Relaxed structures from a DFT study of Mg on Si's site next to Mg on Si's site in SiO2 (P3221)

They can include metastable forms, forms that only their symmetry keeps from distorting, and reference structures, such as a clean host or a free molecule. Many lattices were held, and may come from another functional. Learned potentials proposed many of the starting structures, and made any amorphous part.

A supercell with the defect (2 Mg, 96 O and 46 Si atoms), relaxed in r2SCAN:
144
Lattice="-12.2981 4.2602 0 -2.4596 -12.7805 0 7.3788 4.2602 10.8321" pbc="T T T"
Si -6.009 -10.718 0.048
Si -6.053 -1.979 0.005
Si -8.648 -6.347 0.052
O -9.465 -1.882 0.596
O -4.593 -1.726 0.641
O -11.955 2.518 0.634
O -7.048 2.481 0.581
O -4.451 -10.702 0.71
O -2.295 -6.158 0.715
O -10.061 -6.534 0.8
O -4.844 -6.752 1
O -7.415 -6.05 1.03
O -12.639 -6.048 1.104
O -2.126 -2.45 1.124
O -12.025 -2.246 1.143
Mg -2.339 -9.997 1.161
O -7.012 -2.555 1.177
O -1.864 0.638 1.178
O -4.601 1.747 1.218
O -9.492 1.771 1.162
Si -8.48 -2.324 1.804
Si -3.572 -2.218 1.791
Si -10.949 2.027 1.801
Si -6.092 2.012 1.794
Si -11.297 -6.465 1.864
Si -6.149 -6.532 1.91
Si -1.173 -6.391 1.851
O -9.027 -3.693 2.451
O -4.094 -3.569 2.492
O -6.631 0.648 2.46
O -1.415 0.611 2.515
O -11.472 0.659 2.474
O -6.505 -7.953 2.581
O -11.42 -7.921 2.568
O -1.365 -7.733 2.691
O -3.221 -9.505 2.755
O -1.216 -5.144 2.876
O -8.449 -1.177 2.941
O -3.47 -1.06 2.927
O -6.048 3.163 2.927
O -10.934 -5.396 3.025
O -5.899 -5.405 3.034
O 1.387 -1.118 2.963
Si -7.579 -8.514 3.646
Si -2.494 -8.445 3.646
Si -10.002 -4.242 3.624
Si -0.193 -4.142 3.606
Si -7.566 -0.002 3.606
Si -2.575 0.072 3.622
Si -5.012 -4.217 3.658
Si -9.986 4.26 3.66
O -8.497 -7.299 4.181
O -3.433 -7.255 4.243
O -10.915 -3.039 4.187
O -8.557 1.104 4.243
O -3.523 1.237 4.181
O 1.328 1.153 4.217
O -5.996 -3.093 4.277
O -1.06 -2.947 4.261
O 0.641 -4.859 4.787
O -9.1 -4.822 4.834
O -4.069 -4.784 4.842
O -6.607 -0.59 4.772
O -1.639 -0.472 4.818
O -1.701 -9.099 4.92
O -9.127 3.604 4.867
O -4.327 3.627 4.897
Si -8.546 -6.228 5.396
Si -3.566 -6.201 5.449
Si 1.253 -6.227 5.383
Si -6.122 -1.979 5.441
Si -8.597 2.194 5.44
Si 1.239 2.236 5.419
Si -3.671 2.262 5.431
Si -1.125 -1.872 5.459
O -7.075 -5.996 6.009
O -9.593 -1.667 6.014
O -7.11 2.364 6.041
O 2.725 2.375 6.027
O -4.678 -1.757 6.142
O -2.226 2.568 6.075
O -2.151 -5.956 6.192
O 0.313 -1.692 6.158
O -4.624 -6.783 6.524
O 0.301 -6.812 6.553
O 2.725 -2.573 6.624
O -7.171 -2.452 6.564
O -2.158 -2.344 6.611
O -4.638 1.607 6.559
O 0.217 1.675 6.556
O -7.064 5.981 6.553
Si -6.079 -6.535 7.167
Si -3.644 -2.358 7.223
Si -8.629 -2.199 7.202
Si -6.101 1.876 7.202
Si 3.755 1.915 7.166
Si -1.22 2.007 7.206
Si -1.122 -6.57 7.274
Si 1.3 -2.262 7.312
O -4.197 4.853 7.741
O 3.111 -7.849 7.794
O -4.013 -3.821 7.758
O 3.282 0.531 7.846
O -1.901 0.659 7.812
O -1.67 -7.965 7.872
O -6.608 0.52 7.924
O 0.734 -3.624 7.958
O -6.008 3.029 8.326
O 3.769 3.057 8.303
O -5.995 -5.472 8.367
O 3.673 -5.341 8.368
O -1.075 3.061 8.415
O -0.935 -5.549 8.518
O -3.632 -1.296 8.524
O 1.407 -1.16 8.488
Si 2.304 -8.638 8.941
Si -4.984 4.115 8.932
Si -5.082 -4.261 8.952
Si -2.567 -0.133 9.024
Si -0.166 4.24 9.042
Si 4.594 -4.202 9.055
Si 2.334 0.032 9.052
Si -0.021 -4.389 9.16
O -5.894 -2.991 9.38
O 3.685 -2.938 9.514
O 1.399 1.221 9.615
O -1.112 5.4 9.635
O 1.366 -7.627 9.782
O -3.875 3.366 9.835
O -5.846 5.119 9.838
O -1.409 -0.797 9.907
O 5.829 3.396 9.884
O -0.972 -3.388 9.984
Mg -5.199 -1.362 10.017
O -3.582 0.729 9.971
O 1.075 -5.034 10.187
O -4.159 -4.876 10.157
O -6.918 -0.49 10.332
O 3.252 -0.487 10.281
O 0.74 3.664 10.255
Si 3.659 -1.961 10.809
Si -3.555 2.147 10.819
Si 6.309 2.155 10.78
Si -1.152 6.538 10.79
